Relaxed crystal structures

Ba2AuAs (Cmcm), relaxed in r2SCAN:
{"group": "Cmcm", "cell": {"a": 4.601, "b": 27.058, "c": 4.798}, "sites": [["Ba", "4c", 0, 0.4312, 0.25], ["Ba", "4c", 0, 0.1941, 0.25], ["Au", "4c", 0, 0.0287, 0.25], ["As", "4c", 0, 0.3191, 0.25]]}

Ba2AuAs (R-3m), relaxed in r2SCAN:
{"group": "R-3m", "cell": {"a": 4.816, "c": 22.708}, "sites": [["Ba", "6c", 0, 0, 0.2581], ["Au", "3b", 0, 0, 0.5], ["As", "3a", 0, 0, 0]]}

Ba2AuAs (Amm2), relaxed in r2SCAN:
{"group": "Amm2", "cell": {"a": 4.911, "b": 4.49, "c": 12.184}, "sites": [["Ba", "2a", 0, 0, 0.39], ["Ba", "2b", 0.5, 0, 0.6533], ["Au", "2b", 0.5, 0, 0.9344], ["As", "2a", 0, 0, 0.1035]]}

Ba2AuAs (P21/m), relaxed in r2SCAN:
{"group": "P2_1/m", "cell": {"a": 8.672, "b": 5.104, "c": 6.521, "beta": 109.4}, "sites": [["Ba", "2e", 0.4348, 0.25, 0.7491], ["Ba", "2e", 0.9369, 0.25, 0.7379], ["Au", "2e", 0.3007, 0.25, 0.1994], ["As", "2e", 0.7948, 0.25, 0.1841]]}

Ba2AuAs (Pmn21), relaxed in r2SCAN:
{"group": "Pmn2_1", "cell": {"a": 5.19, "b": 8.248, "c": 6.241}, "sites": [["Ba", "2a", 0, 0.9502, 0.16], ["Ba", "2a", 0, 0.4514, 0.3211], ["Au", "2a", 0, 0.287, 0.8116], ["As", "2a", 0, 0.781, 0.6754]]}

Sr2AuAs (P21/m), relaxed in r2SCAN:
{"group": "P2_1/m", "cell": {"a": 8.295, "b": 4.774, "c": 6.236, "beta": 109.55}, "sites": [["Sr", "2e", 0.434, 0.25, 0.7391], ["Sr", "2e", 0.9322, 0.25, 0.729], ["Au", "2e", 0.2972, 0.25, 0.1906], ["As", "2e", 0.7951, 0.25, 0.1763]]}
